Relaxed crystal structures

Mn13Si3 (P4mm), relaxed in r2SCAN:
{"group": "P4mm", "cell": {"a": 5.304, "c": 7.131}, "sites": [["Mn", "1a", 0, 0, 0], ["Mn", "1a", 0, 0, 0.4734], ["Mn", "1b", 0.5, 0.5, 0.5038], ["Mn", "2c", 0.5, 0, 0.9878], ["Mn", "4d", 0.2473, 0.2473, 0.7359], ["Mn", "4d", 0.2571, 0.2571, 0.2426], ["Si", "1b", 0.5, 0.5, 0.9826], ["Si", "2c", 0.5, 0, 0.4899]]}

MnSi2 (P4/mmm), relaxed in r2SCAN:
{"group": "P4/mmm", "cell": {"a": 2.738, "c": 5.118}, "sites": [["Mn", "1a", 0, 0, 0], ["Si", "2h", 0.5, 0.5, 0.2701]]}

MnSi2 (P4/mmm), no spin, relaxed in r2SCAN:
{"group": "P4/mmm", "cell": {"a": 2.75, "c": 5.06}, "sites": [["Mn", "1a", 0, 0, 0], ["Si", "2h", 0.5, 0.5, 0.2667]]}

Mn4Si7 (P-4c2), relaxed in r2SCAN:
{"group": "P-4c2", "cell": {"a": 5.463, "c": 17.193}, "sites": [["Mn", "2a", 0, 0, 0.25], ["Mn", "2c", 0, 0, 0], ["Mn", "4h", 0.5, 0.5, 0.1303], ["Mn", "4i", 0, 0.5, 0.0651], ["Mn", "4i", 0, 0.5, 0.3086], ["Si", "4e", 0.3339, 0.3339, 0.25], ["Si", "8j", 0.1593, 0.3219, 0.6827], ["Si", "8j", 0.1561, 0.1977, 0.3868], ["Si", "8j", 0.2282, 0.3462, 0.9604]]}

Mn13Si2 (P-1), relaxed in r2SCAN:
{"group": "P-1", "cell": {"a": 4.562, "b": 6.988, "c": 7.214, "alpha": 105.25, "beta": 103.03, "gamma": 109.23}, "sites": [["Mn", "1a", 0, 0, 0], ["Mn", "2i", 0.0193, 0.5325, 0.3354], ["Mn", "2i", 0.2032, 0.4082, 0.0017], ["Mn", "2i", 0.2303, 0.9345, 0.3333], ["Mn", "2i", 0.3675, 0.2626, 0.6678], ["Mn", "2i", 0.4008, 0.8067, -0.0024], ["Mn", "2i", 0.4143, 0.3229, 0.3336], ["Si", "2i", 0.1812, 0.8698, 0.666]]}

Mn8Si (Fmm2), relaxed in r2SCAN:
{"group": "Fmm2", "cell": {"a": 3.857, "b": 11.646, "c": 10.815}, "sites": [["Mn", "4a", 0, 0, 0], ["Mn", "4a", 0, 0, 0.3303], ["Mn", "8c", 0, 0.163, 0.1619], ["Mn", "8c", 0, 0.1661, 0.5], ["Mn", "8c", 0, 0.1666, 0.8291], ["Si", "4a", 0, 0, 0.6749]]}

Mn5Si (C2/m), relaxed in r2SCAN:
{"group": "C2/m", "cell": {"a": 8.065, "b": 3.712, "c": 5.218, "beta": 105.76}, "sites": [["Mn", "2a", 0, 0, 0], ["Mn", "4i", 0.3364, 0, 0.173], ["Mn", "4i", 0.3321, 0, 0.6642], ["Si", "2c", 0, 0, 0.5]]}

Mn2Si (I4/mmm), relaxed in r2SCAN:
{"group": "I4/mmm", "cell": {"a": 2.642, "c": 10.293}, "sites": [["Mn", "4e", 0, 0, 0.3421], ["Si", "2a", 0, 0, 0]]}

Mn2Si (Pnma), relaxed in r2SCAN:
{"group": "Pnma", "cell": {"a": 5.061, "b": 3.921, "c": 7.485}, "sites": [["Mn", "4c", 0.0832, 0.25, 0.1885], ["Mn", "4c", 0.154, 0.25, 0.54], ["Si", "4c", 0.2038, 0.25, 0.8619]]}

Mn3Si (I4/mmm), relaxed in r2SCAN:
{"group": "I4/mmm", "cell": {"a": 3.692, "c": 7.058}, "sites": [["Mn", "2a", 0, 0, 0], ["Mn", "4d", 0, 0.5, 0.25], ["Si", "2b", 0, 0, 0.5]]}
